Relaxed point defects in LiNb3O8 (P21/c)

Each is one defect in a periodic cell, named by the atoms that it adds and removes. Nearby atoms may have rearranged, and its site needn't be the most stable one. Unless it was free, the lattice is the bulk crystal's, which may come from another functional.

One Nb vacancy (Li8Nb23O64, charge +3), loosely relaxed in r2SCAN:
95
Lattice="7.4916 -5.0249 0.0025 7.4916 5.0249 0.0025 2.9267 0 14.6363" pbc="T T T"
O 2.46 -0.553 0.624
O 9.861 -0.508 0.649
O 6.251 -1.997 0.794
O 6.21 2.831 0.765
Nb 12.799 1.174 1.016
Li 8.984 -3.89 1.127
O 7.48 -1.457 1.208
Li 8.937 1.247 1.206
Nb 5.098 1.276 1.186
O 10.923 -2.856 1.398
O 14.566 0.445 1.51
O 11.237 2.157 1.526
O 7.094 0.451 2.107
O 8.01 -2.009 2.272
O 12.25 -0.308 2.265
O 8.561 2.948 2.324
Nb 10.528 -1.161 2.43
O 4.605 -0.247 2.39
Nb 6.903 3.736 2.402
Nb 3.061 -1.301 2.5
O 9.688 0.437 3.123
O 1.988 0.33 3.166
O 5.672 2.308 3.178
O 7.089 0.102 3.372
O 10.372 -2.166 4.025
O 14.305 -0.366 4.202
O 10.618 2.862 4.19
Nb 9.628 -3.851 4.827
Nb 9.678 1.197 4.892
Nb 5.721 1.321 4.883
O 7.88 -2.99 5.029
O 4.063 0.505 5.025
O 7.938 2.116 5.041
O 11.598 0.396 5.07
Nb 13.345 1.004 5.251
O 5.638 -2.165 5.648
O 9.085 -0.447 5.756
O 5.577 2.855 5.92
O 9.083 4.609 5.923
Li 3.824 -1.308 6.138
Nb 7.472 -1.419 6.252
Li 11.177 -1.31 6.266
O 6.536 0.237 6.303
Nb 7.523 3.608 6.31
O 10.163 -3.01 6.719
O 10.205 1.974 6.724
O 13.957 0.256 6.834
O 7.628 -2.065 7.936
O 3.888 -0.394 8.006
O 11.353 -0.4 8.04
O 7.7 2.884 7.963
Nb 10.467 -3.797 8.384
Nb 10.476 1.237 8.434
Li 6.653 1.297 8.737
Li 14.163 1.252 8.685
O 12.278 2.141 8.734
O 8.757 -4.692 8.791
O 12.262 -2.889 8.764
O 8.747 0.348 8.763
O 9.907 -2.177 9.617
O 6.289 -0.481 9.618
O 13.789 -0.527 9.648
O 9.938 2.854 9.642
Nb 4.622 -1.262 9.739
Nb 12.099 -1.269 9.758
Nb 8.271 -1.193 9.836
Nb 8.28 3.814 9.869
O 7.256 -2.885 10.472
O 3.553 0.354 10.474
O 11.039 0.368 10.481
O 7.287 2.125 10.529
O 12.039 -2.149 11.533
O 8.337 -0.384 11.532
O 15.839 -0.367 11.541
O 12.079 2.874 11.516
Nb 14.814 1.311 12.145
Nb 10.974 -3.798 12.232
Nb 7.362 1.306 12.22
Nb 11.001 1.253 12.252
O 9.307 -3.014 12.395
O 5.707 0.341 12.398
O 13.172 0.338 12.381
O 9.331 2.03 12.393
O 14.327 -2.143 13.241
O 3.339 -0.386 13.24
O 10.808 -0.376 13.237
O 6.889 -2.183 13.265
Li 8.908 -1.195 13.35
Li 8.994 3.733 13.445
Nb 5.137 -1.298 13.574
Nb 12.587 -1.307 13.562
O 11.714 -2.934 13.965
O 11.746 2.092 13.985
O 15.438 0.407 14.057
O 7.996 0.492 14.159

One Nb vacancy (Li8Nb23O64, charge -4, atomic moments summing to 0.8 μB), loosely relaxed in r2SCAN:
95
Lattice="7.4916 -5.0249 0.0025 7.4916 5.0249 0.0025 2.9267 0 14.6363" pbc="T T T"
O 6.105 -2.066 0.431
O 9.969 -0.45 0.543
O 2.409 -0.468 0.569
O 6.122 2.904 0.686
Li 8.921 -3.786 1.173
O 7.187 0.631 1.234
Nb 5.425 1.011 1.174
Nb 12.944 1.505 1.195
Li 9.01 1.191 1.293
O 14.651 0.39 1.4
O 3.657 2.088 1.411
O 11.031 2.124 1.42
O 12.319 -0.537 2.117
O 8.674 -2.194 2.216
O 4.582 -0.378 2.294
O 8.518 3.015 2.255
Nb 10.311 -1.536 2.386
Nb 6.784 3.827 2.403
Nb 2.978 -1.384 2.474
O 5.701 -3.146 3.152
O 2.048 0.321 3.201
O 9.647 0.342 3.173
O 5.852 2.082 3.156
O 10.646 -2.178 4.234
O 14.348 -0.414 4.206
O 10.606 2.834 4.186
O 6.897 -0.318 4.393
Nb 9.633 -3.774 4.815
Nb 9.666 1.129 4.841
Nb 5.813 1.194 4.881
Nb 13.301 1.262 4.93
O 7.937 -2.919 5.089
O 4.125 0.439 5.065
O 11.628 0.446 5.126
O 8.024 2.13 5.068
O 5.58 -2.152 5.928
O 5.667 2.858 5.91
O 9.151 4.66 5.906
O 9.172 -0.401 5.961
Li 3.672 -1.278 6.058
Li 11.291 -1.331 6.057
Nb 7.352 -1.13 6.165
Nb 7.443 3.761 6.242
O 14.032 0.352 6.676
O 10.246 -2.998 6.753
O 6.495 0.424 6.79
O 10.239 2.042 6.761
O 7.63 -1.982 7.933
O 7.69 3.012 7.948
O 3.888 -0.392 7.992
O 11.399 -0.383 7.994
Nb 10.483 -3.785 8.391
Nb 10.448 1.233 8.398
Li 6.704 1.29 8.549
Li 14.164 1.274 8.451
O 8.778 -4.628 8.783
O 12.312 -2.874 8.763
O 8.784 0.394 8.793
O 12.313 2.148 8.766
O 9.965 -2.121 9.581
O 6.266 -0.429 9.619
O 13.785 -0.443 9.596
O 9.954 2.902 9.601
Nb 8.207 -1.333 9.732
Nb 4.619 -1.25 9.701
Nb 12.115 -1.23 9.694
Nb 8.256 3.797 9.809
O 7.346 -2.863 10.546
O 3.562 0.402 10.454
O 11.074 0.408 10.456
O 7.317 2.184 10.511
O 8.307 -0.328 11.416
O 12.066 -2.105 11.467
O 15.814 -0.328 11.469
O 12.045 2.926 11.48
Nb 11.013 -3.722 12.206
Nb 7.385 1.239 12.21
Nb 11.01 1.285 12.219
O 9.367 -2.913 12.318
O 5.656 0.405 12.342
O 13.174 0.402 12.363
Nb 14.891 1.279 12.361
O 9.352 2.084 12.351
O 6.802 -2.079 13.144
O 14.347 -2.106 13.157
O 10.828 -0.354 13.151
O 3.294 -0.335 13.176
Li 9.013 -1.167 13.39
Li 8.889 3.793 13.526
Nb 12.649 -1.257 13.558
Nb 5.085 -1.231 13.559
O 11.739 -2.891 13.93
O 11.723 2.147 13.938
O 7.951 0.498 13.993
O 15.491 0.558 14.055

One Nb vacancy (Li8Nb23O64, charge -2, atomic moments summing to 0.8 μB), loosely relaxed in r2SCAN:
95
Lattice="7.4916 -5.0249 0.0025 7.4916 5.0249 0.0025 2.9267 0 14.6363" pbc="T T T"
O 6.14 -2.157 0.642
O 2.413 -0.458 0.578
O 9.959 -0.502 0.606
O 6.155 2.902 0.66
Nb 5.347 1.254 1.024
Li 8.877 -3.767 1.131
Nb 12.724 1.263 1.102
Li 8.939 1.216 1.189
O 7.076 0.328 1.362
O 14.562 0.374 1.454
O 3.577 2.09 1.467
O 11.022 2.126 1.464
O 8.585 -2.086 2.247
O 4.715 -0.393 2.218
O 8.55 2.981 2.242
O 12.203 -0.398 2.283
Nb 10.548 -1.373 2.446
Nb 6.889 -1.337 2.384
Nb 3.005 -1.212 2.393
Nb 6.89 3.791 2.449
O 5.817 -2.895 3.138
O 5.823 2.099 3.127
O 9.56 0.304 3.22
O 2.134 0.353 3.217
O 6.865 -0.379 4.003
O 10.588 2.892 4.113
O 10.592 -2.123 4.194
O 14.305 -0.503 4.191
Nb 5.922 1.158 4.813
Nb 9.774 1.298 4.785
Nb 9.603 -3.736 4.923
O 7.904 -3.09 4.945
O 8.045 2.222 4.949
O 4.259 0.452 5.086
O 11.582 0.466 5.115
Nb 13.318 1.43 5.052
O 5.357 -2.144 5.921
O 9.195 4.659 5.935
O 5.733 2.69 5.982
O 8.489 -0.053 6.121
Li 11.565 -1.313 6.191
Li 3.728 -1.153 6.188
Nb 7.473 3.744 6.208
O 7.235 0.259 6.439
O 13.996 0.328 6.629
O 10.287 -2.942 6.726
O 10.162 1.975 6.758
O 7.701 3.023 7.919
O 7.689 -2.187 7.995
O 11.391 -0.37 8.004
O 3.923 -0.334 8.021
Nb 10.489 -3.732 8.404
Nb 10.479 1.254 8.435
Li 14.065 1.283 8.355
Li 6.752 1.36 8.708
O 8.815 -4.641 8.786
O 12.335 -2.862 8.761
O 8.792 0.422 8.824
O 12.29 2.185 8.77
Nb 8.189 -1.349 9.46
O 10.005 -2.133 9.606
O 6.279 -0.408 9.599
O 13.782 -0.436 9.59
O 9.948 2.92 9.611
Nb 4.622 -1.214 9.741
Nb 12.116 -1.239 9.741
Nb 8.257 3.83 9.801
O 3.566 0.415 10.476
O 11.083 0.409 10.465
O 7.293 2.178 10.47
O 7.269 -2.835 10.566
O 12.078 -2.103 11.505
O 8.295 -0.373 11.475
O 15.811 -0.342 11.49
O 12.053 2.927 11.511
Nb 7.427 1.13 12.075
Nb 14.856 1.324 12.202
Nb 11.009 -3.738 12.255
Nb 10.99 1.24 12.251
O 9.33 2.057 12.348
O 9.33 -2.971 12.381
O 5.647 0.374 12.358
O 13.173 0.382 12.378
O 6.819 -2.124 13.243
O 14.353 -2.147 13.203
O 10.817 -0.364 13.197
O 3.292 -0.349 13.202
Li 8.973 -1.232 13.412
Li 8.877 3.764 13.422
Nb 5.102 -1.262 13.532
Nb 12.726 -1.294 13.552
O 11.727 -2.888 13.956
O 7.938 0.479 14.012
O 11.71 2.134 13.959
O 15.428 0.478 14.069

One Nb vacancy (Li8Nb23O64, charge +2, atomic moments summing to 0.9 μB), loosely relaxed in r2SCAN:
95
Lattice="7.4916 -5.0249 0.0025 7.4916 5.0249 0.0025 2.9267 0 14.6363" pbc="T T T"
O 9.948 -0.334 0.435
O 6.221 -2.121 0.642
O 2.464 -0.48 0.676
O 6.157 2.862 0.716
Li 8.649 1.274 0.913
Li 8.954 -3.73 1.036
Nb 13.013 1.202 1.012
Nb 5.19 1.248 1.117
O 11.144 1.987 1.398
O 14.694 0.314 1.46
O 7.014 0.377 1.452
O 10.998 -2.877 1.664
Nb 10.462 -1.047 2.056
O 8.593 -1.991 2.233
O 12.266 -0.397 2.224
Nb 3.144 -1.565 2.329
O 4.694 -0.418 2.287
O 8.613 3.012 2.325
Nb 6.899 -1.266 2.423
Nb 6.872 3.661 2.436
O 5.885 -2.919 3.112
O 9.639 0.264 3.226
O 5.822 2.106 3.182
O 10.649 2.799 4.11
O 6.94 -0.436 4.185
O 14.317 -0.428 4.172
O 8.992 -3.416 4.274
O 1.946 0.133 4.576
Nb 5.805 1.126 4.913
Nb 9.663 1.223 4.915
Nb 13.266 1.186 4.873
O 11.622 0.395 5.039
O 8.005 -3.065 5.068
O 4.282 0.287 5.054
O 8.007 2.158 5.051
O 1.614 -0.279 5.746
O 5.764 -2.202 5.853
O 9.212 -0.435 5.86
O 5.53 2.825 5.926
Li 3.938 -1.269 6.194
Li 11.169 -1.265 6.263
Nb 7.489 -1.225 6.309
Nb 7.2 3.693 6.25
O 13.978 0.364 6.634
O 10.316 -2.915 6.738
O 6.613 0.374 6.692
O 10.284 2.047 6.697
O 7.71 3.02 7.882
O 7.717 -2.012 7.954
O 3.94 -0.36 7.978
O 11.412 -0.32 7.999
Nb 10.512 -3.706 8.298
Nb 10.503 1.325 8.413
Li 14.19 1.32 8.497
Li 6.726 1.311 8.578
O 8.777 -4.615 8.689
O 12.349 -2.827 8.753
O 8.806 0.413 8.753
O 12.317 2.19 8.752
O 9.981 -2.094 9.587
Nb 12.136 -1.189 9.644
O 6.345 -0.413 9.609
O 13.815 -0.425 9.572
O 9.95 2.923 9.594
Nb 4.667 -1.172 9.679
Nb 8.328 -1.162 9.811
Nb 8.303 3.924 9.755
O 11.057 0.442 10.448
O 7.318 -2.808 10.474
O 3.577 0.414 10.454
O 7.298 2.215 10.466
O 12.068 -2.061 11.486
O 8.361 -0.297 11.502
O 15.854 -0.288 11.454
O 12.078 2.989 11.488
Nb 7.378 1.362 12.118
Nb 10.989 -3.76 12.18
Nb 11.014 1.38 12.163
Nb 14.87 1.377 12.153
O 9.353 -2.911 12.33
O 13.197 0.452 12.283
O 5.684 0.438 12.359
O 9.322 2.107 12.352
O 6.864 -2.083 13.208
O 14.352 -2.067 13.185
O 3.34 -0.301 13.23
O 10.84 -0.242 13.192
Nb 12.584 -1.272 13.306
Li 8.986 -1.151 13.416
Li 8.948 3.801 13.395
Nb 5.169 -1.184 13.561
O 11.732 -2.83 13.926
O 11.742 2.222 13.913
O 15.524 0.497 14.005
O 7.883 0.547 14.075

Li in place of one Nb atom (Li9Nb23O64, charge -4), loosely relaxed in r2SCAN:
96
Lattice="7.4916 -5.0249 0.0025 7.4916 5.0249 0.0025 2.9267 0 14.6363" pbc="T T T"
O 6.175 -2.136 0.637
O 2.43 -0.48 0.573
O 9.965 -0.488 0.572
O 6.168 2.906 0.641
Nb 5.293 1.305 1.11
Nb 12.83 1.256 1.097
Li 8.972 1.214 1.235
Li 8.941 -3.815 1.256
O 7.088 0.348 1.354
O 14.565 0.333 1.433
O 3.548 2.133 1.43
O 11.074 2.115 1.445
O 8.575 -2.049 2.249
O 4.729 -0.391 2.237
O 12.222 -0.391 2.281
O 8.587 2.96 2.274
Nb 6.899 -1.249 2.414
Nb 3.062 -1.35 2.516
Nb 10.54 -1.293 2.491
Nb 6.884 3.696 2.495
O 5.854 -2.875 3.11
O 2.099 0.348 3.144
O 9.585 0.34 3.14
O 5.867 2.112 3.094
O 6.877 -0.336 4.069
O 10.617 -2.154 4.154
O 14.38 -0.424 4.162
O 10.641 2.899 4.17
Nb 9.61 -3.822 4.85
Nb 9.662 1.06 4.945
O 7.953 -3.006 4.967
O 11.663 0.53 5.03
Nb 13.346 1.43 5.005
O 4.134 0.452 5.063
Nb 5.888 1.083 5.123
O 8.013 2.138 5.071
O 5.614 2.918 5.825
O 5.489 -2.1 5.896
O 9.249 -0.379 5.921
O 9.127 4.643 5.89
Li 11.255 -1.257 6.052
Li 3.726 -1.242 6.094
Li 7.436 -1.258 6.235
Nb 7.38 3.753 6.196
O 14.023 0.393 6.636
O 10.256 -2.998 6.73
O 6.49 0.448 6.701
O 10.252 2.083 6.766
O 7.637 3.041 7.925
O 7.654 -2.102 7.978
O 3.876 -0.372 8.023
O 11.407 -0.367 7.998
Nb 10.463 -3.76 8.389
Li 6.685 1.264 8.441
Nb 10.502 1.26 8.388
Li 14.143 1.288 8.419
O 8.778 -4.641 8.791
O 12.305 -2.871 8.757
O 8.791 0.422 8.786
O 12.3 2.168 8.781
Nb 8.197 -1.307 9.488
O 9.981 -2.121 9.594
O 6.261 -0.415 9.63
O 13.76 -0.44 9.609
O 9.934 2.903 9.603
Nb 4.609 -1.218 9.737
Nb 12.1 -1.25 9.728
Nb 8.235 3.788 9.786
O 7.304 -2.845 10.545
O 3.558 0.406 10.483
O 11.067 0.4 10.466
O 7.297 2.168 10.505
O 12.065 -2.116 11.496
O 8.293 -0.373 11.459
O 15.802 -0.343 11.463
O 12.048 2.91 11.495
Nb 7.425 1.136 12.129
Nb 11 1.248 12.245
Nb 14.858 1.316 12.202
Nb 11.013 -3.748 12.26
O 9.344 2.062 12.349
O 9.342 -2.968 12.372
O 5.65 0.377 12.373
O 13.175 0.385 12.372
O 6.833 -2.12 13.215
O 14.35 -2.131 13.182
O 3.293 -0.366 13.198
O 10.819 -0.372 13.185
Li 8.953 -1.214 13.462
Li 8.9 3.771 13.459
Nb 5.111 -1.261 13.576
Nb 12.706 -1.298 13.553
O 11.728 -2.901 13.964
O 7.949 0.52 14.035
O 15.459 0.493 14.042
O 11.723 2.117 13.964

Li in place of one Nb atom (Li9Nb23O64, charge -2), loosely relaxed in r2SCAN:
96
Lattice="7.4916 -5.0249 0.0025 7.4916 5.0249 0.0025 2.9267 0 14.6363" pbc="T T T"
O 2.461 -0.488 0.598
O 9.967 -0.512 0.597
O 6.198 -2.149 0.659
O 6.176 2.855 0.698
Nb 5.258 1.233 1.053
Nb 12.765 1.255 1.094
Li 8.999 -3.819 1.204
Li 8.947 1.207 1.204
O 3.562 2.105 1.444
O 11.066 2.11 1.434
O 7.076 0.329 1.453
O 14.598 0.345 1.453
O 8.59 -2.103 2.267
O 4.745 -0.397 2.279
O 12.246 -0.395 2.272
O 8.587 2.934 2.274
Nb 6.916 -1.342 2.375
Nb 10.554 -1.277 2.447
Nb 6.929 3.752 2.422
Nb 3.057 -1.349 2.544
O 5.849 -2.923 3.13
O 5.801 2.124 3.141
O 2.072 0.308 3.158
O 9.584 0.299 3.151
O 10.642 -2.171 4.143
O 14.315 -0.569 4.214
O 6.909 -0.454 4.17
O 10.633 2.835 4.161
Nb 5.829 1.019 4.71
Nb 9.646 -3.762 4.816
O 7.937 -3.113 4.941
O 4.144 0.345 4.916
Nb 9.637 1.01 4.965
Nb 13.309 1.329 5.01
O 7.982 2.084 5.042
O 11.625 0.449 5.071
O 5.55 -2.17 5.909
O 9.174 -0.433 5.926
O 9.236 4.632 5.905
Li 7.547 -1.541 6.13
Li 3.746 -1.305 6.108
O 5.667 2.627 6.078
Li 11.106 -1.237 6.204
Nb 7.59 3.742 6.18
O 14.025 0.273 6.603
O 10.296 -3.03 6.691
O 6.03 1.303 6.679
O 10.21 2.052 6.748
O 7.63 -2.096 7.948
O 7.717 3.072 7.921
O 3.901 -0.366 8.02
O 11.384 -0.343 8.026
Nb 10.52 -3.751 8.39
Nb 10.467 1.286 8.416
Li 14.078 1.288 8.351
Li 6.673 1.417 8.646
O 8.808 -4.604 8.796
O 12.285 -2.833 8.826
O 8.759 0.434 8.759
O 12.283 2.18 8.776
Nb 8.192 -1.311 9.466
O 9.962 -2.107 9.584
O 6.256 -0.384 9.601
O 13.775 -0.424 9.604
O 9.936 2.922 9.619
Nb 4.621 -1.221 9.76
Nb 12.092 -1.191 9.767
Nb 8.259 3.864 9.796
O 7.276 -2.823 10.542
O 3.561 0.408 10.486
O 11.047 0.427 10.485
O 7.291 2.193 10.472
O 8.295 -0.362 11.435
O 12.061 -2.093 11.521
O 15.813 -0.329 11.493
O 12.062 2.916 11.513
Nb 7.423 1.156 12.064
Nb 14.854 1.345 12.19
Nb 11.013 -3.751 12.262
Nb 10.996 1.264 12.278
O 9.336 -2.973 12.379
O 5.661 0.382 12.373
O 13.185 0.383 12.38
O 9.328 2.063 12.364
O 6.85 -2.121 13.239
O 14.363 -2.146 13.201
O 3.309 -0.356 13.219
O 10.824 -0.355 13.215
Li 8.982 -1.228 13.406
Li 8.867 3.756 13.436
Nb 12.719 -1.306 13.538
Nb 5.129 -1.244 13.583
O 11.736 -2.895 13.966
O 7.958 0.477 14.016
O 11.731 2.135 13.979
O 15.456 0.476 14.066

Li in place of one Nb atom (Li9Nb23O64, atomic moments summing to 1.7 μB), loosely relaxed in r2SCAN:
96
Lattice="7.4916 -5.0249 0.0025 7.4916 5.0249 0.0025 2.9267 0 14.6363" pbc="T T T"
O 2.442 -0.457 0.592
O 9.967 -0.478 0.597
O 6.153 2.876 0.592
O 6.183 -2.074 0.717
Nb 5.178 1.214 1.023
Li 8.944 1.224 1.129
Nb 12.755 1.334 1.066
Li 9.003 -3.731 1.176
O 7.046 0.414 1.429
O 14.618 0.419 1.423
O 3.54 2.154 1.406
O 11.047 2.146 1.451
O 8.563 2.959 2.247
Nb 6.896 3.745 2.162
O 8.579 -1.996 2.301
O 4.709 -0.337 2.277
O 12.262 -0.336 2.255
Nb 6.92 -1.2 2.444
Nb 3.028 -1.315 2.513
Nb 10.549 -1.225 2.454
O 5.739 2.196 3.044
O 2.074 0.364 3.141
O 5.867 -2.823 3.202
O 9.635 0.367 3.187
O 10.639 -2.157 4.122
O 14.313 -0.539 4.095
O 6.843 -0.266 4.164
O 10.597 2.94 4.177
Nb 5.805 1.313 4.685
Nb 9.649 -3.784 4.812
Nb 13.53 1.036 4.764
O 7.935 -3.019 4.995
O 11.746 0.633 5.029
Nb 9.675 1.115 4.974
O 4.18 0.488 5.071
O 7.907 2.017 5.137
O 9.11 4.628 5.834
O 9.4 -0.364 5.936
O 5.659 2.756 5.958
O 5.397 -1.986 6.053
Li 3.41 -1.156 6.129
Li 11.308 -1.249 6.2
Nb 7.463 3.685 6.294
Li 8.44 -1.829 6.432
O 6.102 -1.11 6.564
O 14.039 0.35 6.591
O 10.154 -2.965 6.718
O 10.238 2.123 6.748
O 7.637 -2.111 8.033
O 3.885 -0.325 7.992
O 11.418 -0.326 8.015
O 7.692 2.99 7.967
Nb 10.496 -3.729 8.402
Nb 10.492 1.289 8.404
Li 14.121 1.278 8.477
O 12.299 -2.827 8.747
O 8.773 0.435 8.75
O 12.29 2.216 8.746
O 8.783 -4.623 8.777
Li 6.678 1.421 8.822
O 9.975 -2.096 9.602
Nb 8.22 -1.266 9.551
O 6.251 -0.372 9.591
O 13.8 -0.435 9.612
O 9.945 2.928 9.616
Nb 4.609 -1.201 9.765
Nb 12.114 -1.194 9.756
Nb 8.29 3.886 9.855
O 7.26 -2.824 10.539
O 3.541 0.431 10.462
O 11.07 0.433 10.46
O 7.284 2.221 10.488
O 8.275 -0.349 11.439
O 12.07 -2.089 11.502
O 15.838 -0.313 11.531
O 12.064 2.932 11.502
Nb 7.394 1.187 12.072
Nb 14.835 1.385 12.199
Nb 10.995 -3.72 12.252
Nb 10.995 1.273 12.259
O 9.323 -2.941 12.377
O 5.644 0.398 12.355
O 13.186 0.392 12.379
O 9.318 2.051 12.351
O 6.839 -2.099 13.249
O 14.358 -2.145 13.203
O 3.296 -0.331 13.209
O 10.828 -0.341 13.204
Li 9.005 -1.211 13.422
Li 8.863 3.786 13.357
Nb 12.713 -1.279 13.543
Nb 5.107 -1.216 13.569
O 11.723 -2.869 13.951
O 7.922 0.45 14.005
O 11.72 2.16 13.961
O 15.455 0.517 14.076

Li in place of one Nb atom (Li9Nb23O64, charge +2, atomic moments summing to 1.7 μB), loosely relaxed in r2SCAN:
96
Lattice="7.4916 -5.0249 0.0025 7.4916 5.0249 0.0025 2.9267 0 14.6363" pbc="T T T"
O 6.47 -2.15 0.55
O 2.484 -0.489 0.597
O 9.857 -0.428 0.602
O 6.173 2.758 0.746
Li 9.292 1.406 1.043
Li 8.864 -3.924 1.068
Nb 4.948 1.34 1.131
Nb 12.776 1.125 1.222
O 7.367 -1.426 1.293
O 10.801 -2.842 1.357
O 14.577 0.194 1.442
O 11.164 2.157 1.426
O 8.253 -2.173 2.004
O 12.166 -0.482 2.25
O 4.742 -0.333 2.234
O 8.642 2.881 2.256
Nb 6.955 3.598 2.43
Nb 3.048 -1.239 2.467
Nb 10.383 -1.148 2.462
Li 6.154 -1.319 2.976
O 5.827 -3.112 3.089
O 5.88 1.951 3.117
O 2.056 0.331 3.158
O 9.446 0.37 3.182
O 10.457 -2.181 4.002
O 10.643 2.864 4.12
O 14.321 -0.45 4.163
O 6.876 -0.411 4.338
Nb 9.603 -3.847 4.9
Nb 13.319 1.218 4.852
Nb 9.657 1.28 4.924
O 4.116 0.468 5.022
O 11.627 0.47 5.008
Nb 5.777 1.245 5.008
O 7.972 -2.893 5.068
O 7.96 2.143 5.057
O 5.67 -2.009 5.711
O 9.18 -0.356 5.892
O 5.579 2.902 5.894
O 9.123 4.612 5.87
Li 3.778 -1.247 6.174
Li 11.237 -1.215 6.207
Nb 7.478 -1.208 6.302
Nb 7.384 3.793 6.293
O 14.013 0.412 6.637
O 10.254 -2.985 6.685
O 6.53 0.41 6.712
O 10.264 2.057 6.713
O 7.674 3.026 7.938
O 7.675 -2.022 7.951
O 3.907 -0.337 7.995
O 11.403 -0.339 8.02
Nb 10.518 -3.729 8.39
Nb 10.509 1.287 8.418
Li 14.173 1.323 8.542
Li 6.685 1.321 8.567
O 12.308 2.206 8.724
O 8.797 -4.604 8.767
O 12.304 -2.82 8.751
O 8.792 0.407 8.762
O 9.954 -2.102 9.603
O 6.317 -0.424 9.612
O 13.811 -0.422 9.622
O 9.954 2.917 9.608
Nb 4.649 -1.201 9.722
Nb 12.141 -1.194 9.742
Nb 8.288 -1.167 9.813
Nb 8.3 3.884 9.81
O 3.583 0.428 10.442
O 7.301 -2.832 10.501
O 11.08 0.442 10.462
O 7.304 2.206 10.503
O 12.082 -2.072 11.51
O 8.357 -0.302 11.497
O 15.861 -0.318 11.51
O 12.087 2.948 11.491
Nb 11.01 -3.727 12.207
Nb 11.022 1.318 12.235
Nb 14.878 1.345 12.18
Nb 7.392 1.372 12.176
O 9.353 -2.928 12.349
O 5.719 0.426 12.359
O 13.212 0.405 12.382
O 9.35 2.092 12.382
O 6.899 -2.076 13.197
O 14.375 -2.081 13.245
O 3.363 -0.314 13.204
O 10.833 -0.309 13.208
Li 8.935 -1.126 13.283
Nb 5.182 -1.216 13.522
Nb 12.633 -1.242 13.537
Li 9.026 3.812 13.49
O 11.752 -2.869 13.926
O 11.774 2.176 13.937
O 7.976 0.517 14.117
O 15.511 0.583 14.106

Li in place of one Nb atom (Li9Nb23O64, charge +4), loosely relaxed in r2SCAN:
96
Lattice="7.4916 -5.0249 0.0025 7.4916 5.0249 0.0025 2.9267 0 14.6363" pbc="T T T"
O 6.137 -2.099 0.395
O 2.492 -0.477 0.615
O 9.7 -0.854 0.859
Nb 12.893 1.386 0.936
O 5.701 3.091 0.886
Li 7.589 -1.181 1.044
Li 8.922 -3.888 1.058
Nb 5.468 0.982 1.229
O 11.816 -2.204 1.301
O 7.208 0.615 1.296
Li 8.962 1.336 1.273
O 14.633 0.396 1.41
O 11.111 2.113 1.52
O 9.351 -1.919 1.761
O 8.531 3.023 2.254
Nb 3.042 -1.329 2.429
O 4.659 -0.323 2.425
Nb 6.909 3.857 2.51
O 12.457 0 2.599
Nb 10.784 -0.912 2.89
O 6.253 -2.754 3.048
O 6.972 -1.696 3.026
O 2.033 0.398 3.14
O 9.494 0.414 3.247
O 5.936 2.126 3.215
O 10.719 -2.218 4.205
O 10.563 2.847 4.163
O 14.444 -0.396 4.28
Nb 9.681 -3.932 4.86
O 11.505 0.336 4.98
Nb 13.219 1.087 4.987
Nb 9.575 1.348 5.023
Nb 5.647 1.469 5.017
O 7.992 -2.968 5.062
O 4.074 0.441 5.084
O 7.856 2.186 5.144
O 5.618 -2.213 5.684
O 9.083 -0.397 5.836
O 9.13 4.597 5.963
O 12.987 -2.056 6.05
Nb 7.511 -1.44 6.231
Li 3.876 -1.261 6.22
O 6.517 0.21 6.174
Li 11.067 -1.273 6.282
Nb 7.443 3.794 6.383
O 13.901 0.403 6.668
O 10.16 -3.002 6.772
O 10.243 2.001 6.753
O 7.606 -2.027 7.941
O 3.89 -0.384 8.031
O 11.347 -0.369 8.044
O 7.633 2.936 7.975
Nb 10.423 -3.806 8.418
Nb 10.442 1.263 8.51
Li 14.111 1.293 8.65
O 12.258 -2.89 8.798
O 16.196 0.337 8.763
O 8.734 0.371 8.778
Li 6.653 1.325 8.786
O 12.258 2.153 8.779
O 9.9 -2.153 9.61
O 6.283 -0.452 9.639
O 13.75 -0.494 9.644
O 9.91 2.878 9.649
Nb 12.064 -1.241 9.684
Nb 4.618 -1.24 9.755
Nb 8.248 -1.207 9.844
Nb 8.234 3.815 9.878
O 7.241 -2.859 10.469
O 3.512 0.361 10.475
O 11 0.388 10.502
O 7.278 2.148 10.555
O 12.011 -2.125 11.545
O 8.334 -0.363 11.532
O 15.796 -0.351 11.533
O 12.027 2.905 11.535
Nb 10.918 -3.839 12.24
Nb 7.342 1.258 12.239
Nb 14.789 1.337 12.172
O 9.28 -2.998 12.314
Nb 10.971 1.288 12.275
O 5.634 0.375 12.375
O 13.127 0.377 12.391
O 9.308 2.059 12.426
O 6.824 -2.116 13.195
O 14.321 -2.105 13.189
Nb 12.56 -1.384 13.322
Li 8.9 -1.222 13.307
O 3.263 -0.39 13.262
O 10.812 -0.342 13.298
Li 8.781 3.811 13.368
Nb 5.109 -1.266 13.576
O 11.668 -2.925 13.955
O 15.348 0.472 14.041
O 11.732 2.133 14.007
O 7.903 0.534 14.119
